Relaxed crystal structures

MgIrO3 (R-3), relaxed in r2SCAN:
{"group": "R-3", "cell": {"a": 5.117, "c": 14.079}, "sites": [["Mg", "6c", 0, 0, 0.357], ["Ir", "6c", 0, 0, 0.1587], ["O", "18f", 0.3117, 0.0075, 0.2477]]}

Mo6Ir (R-3), relaxed in r2SCAN:
{"group": "R-3", "cell": {"a": 11.741, "c": 2.713}, "sites": [["Ir", "3a", 0, 0, 0], ["Mo", "18f", 0.2382, 0.0473, 0.3539]]}

Os7Ir5 (R-3), relaxed in r2SCAN:
{"group": "R-3", "cell": {"a": 4.711, "c": 26.423}, "sites": [["Os", "3a", 0, 0, 0], ["Ir", "6c", 0, 0, 0.3334], ["Ir", "3b", 0, 0, 0.5], ["Ir", "6c", 0, 0, 0.1667], ["Os", "18f", 0.3331, 0.0001, 0.0831]]}

Os5Ir7 (R-3), no spin, relaxed in r2SCAN:
{"group": "R-3", "cell": {"a": 4.709, "c": 26.464}, "sites": [["Ir", "3a", 0, 0, 0], ["Os", "6c", 0, 0, 0.3332], ["Os", "3b", 0, 0, 0.5], ["Os", "6c", 0, 0, 0.1665], ["Ir", "18f", 0.334, 0.0001, 0.0836]]}

ReIr3 (R-3), relaxed in r2SCAN:
{"group": "R-3", "cell": {"a": 4.727, "c": 26.525}, "sites": [["Re", "3a", 0, 0, 0], ["Ir", "6c", 0, 0, 0.3337], ["Ir", "3b", 0, 0, 0.5], ["Re", "6c", 0, 0, 0.1668], ["Ir", "18f", 0.3337, 0.0009, 0.0835]]}

RuOsIr2 (R-3), relaxed in r2SCAN:
{"group": "R-3", "cell": {"a": 4.692, "c": 26.39}, "sites": [["Ru", "3a", 0, 0, 0], ["Os", "6c", 0, 0, 0.3331], ["Os", "3b", 0, 0, 0.5], ["Ru", "6c", 0, 0, 0.1664], ["Ir", "18f", 0.3332, 0, 0.0834]]}

IrSn (P63/mmc), no spin, relaxed in r2SCAN:
{"group": "P6_3/mmc", "cell": {"a": 3.989, "c": 5.634}, "sites": [["Ir", "2a", 0, 0, 0], ["Sn", "2c", "1/3", "2/3", 0.25]]}

Ta8Ir (R-3), relaxed in r2SCAN:
{"group": "R-3", "cell": {"a": 8.02, "c": 8.456}, "sites": [["Ir", "3a", 0, 0, 0], ["Ta", "6c", 0, 0, 0.3312], ["Ta", "18f", 0.3293, -0.0025, 0.1102]]}

V8Ir (R-3), no spin, relaxed in r2SCAN:
{"group": "R-3", "cell": {"a": 7.298, "c": 7.734}, "sites": [["Ir", "3a", 0, 0, 0], ["V", "6c", 0, 0, 0.3351], ["V", "18f", 0.3348, -0.0012, 0.1117]]}

Ta6W2Ir (R-3), relaxed in r2SCAN:
{"group": "R-3", "cell": {"a": 7.866, "c": 8.528}, "sites": [["Ir", "3a", 0, 0, 0], ["W", "6c", 0, 0, 0.3351], ["Ta", "18f", 0.3341, 0.0002, 0.1079]]}

IrPt8 (R-3), no spin, relaxed in r2SCAN:
{"group": "R-3", "cell": {"a": 4.811, "c": 20.42}, "sites": [["Ir", "3a", 0, 0, 0], ["Pt", "6c", 0, 0, 0.3337], ["Pt", "18f", 0.3301, -0.0003, 0.1107]]}
